Relaxed surfaces of In2As2HgCd3S4 (Pmn21)

Miller indices refer to the conventional cell with roughly a = 4.2 Å, b = 25.2 Å, c = 6.0 Å. A slab's termination, or an adsorbate's site, needn't be the most stable one. Unless it was free, the lattice is the bulk crystal's, which may come from another functional.

A (010) slab (4 As, 6 Cd, 2 Hg, 4 In and 8 S atoms), relaxed in r2SCAN with the first 14 atoms held:
24
Lattice="4.2288 0 0 0 5.9706 0 0 0 37.5545" pbc="T T F"
S 0 1.297 13.313
Cd 2.114 2.747 13.32
S 2.114 4.284 15.365
Cd 0 5.727 15.355
S 0 1.305 17.382
Cd 2.114 2.739 17.399
S 2.114 4.332 19.428
Hg 0 5.923 19.608
As 0 1.509 21.642
In 2.114 3.026 21.577
In 0 0.083 23.845
As 2.114 4.518 23.753
In 2.114 3.068 25.948
As 0 1.533 26.04
S 2.114 4.181 7.065
Cd 0 5.32 7.646
Cd 2.114 2.729 9.133
S 0 1.28 9.247
S 2.114 4.248 11.246
Cd 0 5.707 11.306
As 2.114 4.511 28.15
In 0 0.046 28.244
Hg 2.114 2.572 29.796
S 0 1.286 30.414

A (010) slab (4 As, 6 Cd, 2 Hg, 4 In and 8 S atoms), relaxed in r2SCAN:
24
Lattice="4.2288 0 0 0 5.9706 0 0 0 37.547" pbc="T T F"
S 0 1.258 7.067
Cd 2.114 2.389 7.665
Cd 0 5.76 9.123
S 2.114 4.321 9.268
S 0 1.33 11.215
Cd 2.114 2.777 11.329
S 2.114 4.38 13.324
Hg 0 0.019 13.45
As 0 1.548 15.509
In 2.114 3.066 15.467
As 2.114 4.558 17.639
In 0 0.123 17.712
In 2.114 3.108 19.835
As 0 1.573 19.908
As 2.114 4.533 22.038
In 0 0.081 22.08
Hg 2.114 3.004 24.097
S 0 1.395 24.223
Cd 0 5.762 26.218
S 2.114 4.316 26.332
S 0 1.336 28.279
Cd 2.114 2.774 28.424
Cd 0 5.374 29.882
S 2.114 4.243 30.48

A (100) slab (12 As, 18 Cd, 6 Hg, 12 In and 24 S atoms), relaxed in r2SCAN:
72
Lattice="5.9706 0 0 0 25.2036 0 0 0 24.9521" pbc="T T F"
As 4.61 3.179 6.685
As 4.68 24.027 6.777
S 4.211 7.432 7.111
S 4.263 19.809 7.139
S 4.238 11.575 7.168
S 4.273 15.726 7.208
In 3.414 1.015 7.489
Hg 3.232 5.125 7.577
In 3.314 22.027 7.665
Cd 3.054 9.488 7.773
Cd 3.081 13.644 7.817
Cd 3.066 17.747 7.899
In 5.899 3.261 8.986
Cd 5.655 7.394 9.15
In 5.935 24.162 9.127
As 1.474 1.11 9.241
Cd 5.665 11.55 9.242
Hg 5.853 19.954 9.16
S 1.269 5.37 9.276
Cd 5.67 15.682 9.307
S 1.162 9.479 9.402
S 1.186 13.624 9.442
As 1.416 21.989 9.409
S 1.188 17.752 9.506
As 4.456 3.19 11.229
S 4.187 7.45 11.302
In 2.966 1.034 11.435
Hg 2.866 5.194 11.449
S 4.171 11.573 11.371
S 4.177 15.712 11.418
S 4.268 19.803 11.428
As 4.469 24.071 11.352
Cd 2.675 9.496 11.477
Cd 2.679 13.639 11.543
Cd 2.684 17.781 11.627
In 2.939 21.932 11.578
Cd 5.669 7.423 13.325
In 5.924 3.271 13.375
Cd 5.664 11.565 13.409
S 1.283 5.401 13.524
S 1.191 9.491 13.534
Cd 5.66 15.708 13.475
Hg 5.852 20.01 13.503
In 5.951 24.17 13.517
As 1.484 1.132 13.6
S 1.186 13.631 13.582
S 1.201 17.753 13.65
As 1.47 22.013 13.723
S 4.174 7.451 15.446
As 4.401 3.215 15.543
S 4.171 11.579 15.51
S 4.147 15.725 15.55
Cd 2.684 9.522 15.645
Cd 2.679 13.653 15.71
S 4.254 19.833 15.676
As 4.459 24.094 15.711
In 2.949 1.041 15.825
Hg 2.867 5.249 15.792
Cd 2.669 17.809 15.803
In 2.914 21.943 15.966
Cd 0.081 7.457 17.053
Cd 0.096 11.56 17.135
Cd 0.068 15.715 17.179
In 0.328 3.177 17.287
Hg 0.247 20.079 17.375
In 0.428 24.188 17.463
S 1.287 9.477 17.744
S 1.278 5.395 17.813
S 1.253 13.629 17.784
S 1.226 17.771 17.841
As 1.695 1.176 18.175
As 1.625 22.024 18.267

A (162) slab (20 As, 30 Cd, 10 Hg, 20 In and 40 S atoms), relaxed in r2SCAN with the first 24 atoms held:
120
Lattice="10.3528 0 0 0.0227 29.1436 0 0 0 23.1779" pbc="T T F"
Cd 6.78 19.768 11.439
S 0.775 22.11 11.442
Cd 3.329 22.149 11.408
S 7.703 24.475 11.444
Cd 6.775 12.637 11.529
S 0.765 14.996 11.534
Cd 3.329 15.007 11.5
S 7.669 17.369 11.502
Cd 10.232 17.393 11.475
S 4.221 19.756 11.479
As 0.89 0.219 11.637
Hg 3.433 7.654 11.641
S 7.668 10.249 11.605
Cd 10.222 10.259 11.555
S 4.215 12.608 11.559
Hg 10.348 24.59 11.603
As 4.348 26.934 11.615
In 6.95 26.868 11.6
In 3.503 0.281 11.714
In 0.054 2.712 11.715
As 7.793 2.809 11.731
As 4.331 5.257 11.72
S 0.788 7.85 11.662
In 6.933 5.303 11.77
As 0.77 0.168 7.058
As 7.717 2.649 7.118
As 4.308 5.194 7.17
As 0.824 7.523 7.16
S 7.584 17.321 7.23
S 4.117 19.711 7.208
S 0.653 22.138 7.192
S 7.544 24.502 7.161
S 4.205 26.981 7.16
S 7.668 10.248 7.271
S 4.142 12.517 7.311
S 0.686 14.923 7.258
Cd 3.036 21.861 7.739
In 3.226 0.012 7.82
Hg 10.103 9.73 7.781
Cd 3.064 14.666 7.83
Cd 9.967 17.065 7.801
Cd 6.503 19.466 7.766
Cd 9.919 24.279 7.774
Hg 6.665 26.755 7.838
In 10.199 2.495 7.867
In 6.789 4.953 7.909
In 3.285 7.464 7.949
Cd 6.525 12.331 7.886
Hg 6.983 8.972 9.326
Cd 3.321 18.597 9.336
Cd 10.214 20.988 9.294
Cd 6.726 23.367 9.26
Cd 3.291 11.425 9.436
Cd 10.246 13.806 9.39
S 4.214 16.215 9.436
Cd 6.775 16.222 9.36
S 0.76 18.605 9.414
S 7.654 20.996 9.383
S 4.185 23.387 9.353
S 0.81 25.772 9.372
Hg 3.479 25.911 9.414
In 0.081 28.202 9.37
In 7.021 1.614 9.466
In 3.565 4.072 9.458
In 0.102 6.604 9.529
S 0.753 11.433 9.495
S 7.682 13.854 9.491
As 7.827 28.237 9.539
As 4.389 1.544 9.558
As 0.938 4.074 9.628
S 4.291 9.057 9.555
As 7.833 6.56 9.654
S 0.814 18.584 13.545
Cd 10.237 20.939 13.544
S 7.699 21.006 13.474
S 4.331 23.336 13.49
S 0.825 11.439 13.617
S 7.716 13.827 13.601
S 4.267 16.202 13.559
Cd 3.373 18.575 13.617
Cd 6.84 9.041 13.715
S 4.284 9.074 13.656
Cd 3.382 11.45 13.715
Cd 10.277 13.819 13.682
Cd 6.827 16.205 13.662
As 0.914 25.748 13.707
S 7.71 6.602 13.79
Hg 7.021 23.537 13.844
In 3.537 25.713 13.818
As 7.795 28.124 13.778
As 4.341 1.546 13.885
In 6.978 1.523 13.936
As 0.851 4.009 13.87
In 3.466 4.047 13.905
Hg 0.004 6.451 13.91
In 0.067 28.233 13.905
Cd 6.612 19.494 15.123
Hg 3.144 21.795 15.102
Cd 3.173 7.505 15.245
Cd 10.051 9.918 15.242
Cd 6.603 12.291 15.235
Cd 3.141 14.697 15.214
Cd 10.029 17.073 15.191
Hg 6.854 4.796 15.427
In 10.032 24.23 15.368
In 6.699 26.56 15.543
In 3.233 29.02 15.539
In 10.112 2.399 15.595
S 4.221 19.682 15.744
S 0.739 22.027 15.719
S 4.294 5.361 15.838
S 7.673 10.152 15.835
S 4.223 12.572 15.823
S 0.759 14.95 15.791
S 7.65 17.356 15.762
S 0.812 7.817 15.905
As 4.186 26.673 16.201
As 0.73 0.071 16.276
As 7.62 2.55 16.305
As 7.621 24.233 16.277

A (110) slab (12 As, 18 Cd, 6 Hg, 12 In and 24 S atoms), relaxed in r2SCAN:
72
Lattice="5.9706 0 0 0 25.5559 0 0 0 27.8783" pbc="T T F"
S 1.275 5.827 7.586
In 0.845 3.341 7.916
S 1.303 9.972 8.319
As 3.53 24.229 8.563
Cd 0.174 7.796 8.654
S 1.282 14.174 8.896
In 2.726 1.244 8.954
As 4.452 3.273 9.215
Cd 0.16 11.984 9.211
S 1.58 18.186 9.255
Hg 3.078 5.428 9.35
Hg 1.442 20.587 9.393
Cd 0.114 16.195 9.757
As 1.811 23.03 9.979
S 4.203 7.576 10.207
Cd 2.733 9.67 10.373
In 5.539 24.558 10.375
S 4.202 11.732 10.794
Cd 2.759 13.852 10.92
As 1.162 1.066 11.053
S 4.211 15.922 11.359
In 5.75 3.271 11.513
Cd 2.738 18.051 11.556
S 4.235 20.083 11.731
S 1.269 5.274 11.752
Cd 5.673 7.208 12.318
In 2.883 22.108 12.317
S 1.213 9.308 12.45
As 4.475 24.114 12.72
Cd 5.721 11.369 12.852
In 2.916 0.633 12.982
S 1.243 13.451 13
Cd 5.717 15.487 13.415
S 1.188 17.585 13.544
As 4.227 2.839 13.575
Hg 5.557 19.707 13.909
Hg 2.572 4.799 13.969
S 4.173 6.921 14.334
As 1.241 21.667 14.304
Cd 2.731 9.02 14.463
S 4.228 11.056 14.878
In 5.901 23.873 14.896
Cd 2.735 13.138 15.026
As 1.49 0.392 15.158
S 4.198 15.199 15.428
In 5.869 2.398 15.561
Cd 2.687 17.299 15.56
S 1.25 4.424 16.147
S 4.254 19.233 16.126
Cd 5.723 6.456 16.322
In 2.765 21.236 16.365
S 1.226 8.585 16.519
As 4.148 23.441 16.826
Cd 5.744 10.654 16.958
S 1.216 12.774 17.084
Cd 5.718 14.836 17.505
In 2.554 25.504 17.503
S 1.218 16.93 17.671
As 4.796 1.477 17.9
Cd 3.099 8.311 18.122
Hg 4.428 3.92 18.485
Hg 0.093 19.079 18.528
S 4.565 6.321 18.623
Cd 3.145 12.523 18.668
As 1.467 21.233 18.663
In 5.711 23.262 18.924
S 4.267 10.332 18.982
Cd 3.159 16.71 19.224
As 0.545 0.277 19.315
S 4.288 14.534 19.56
In 3.83 21.166 19.962
S 4.26 18.679 20.292
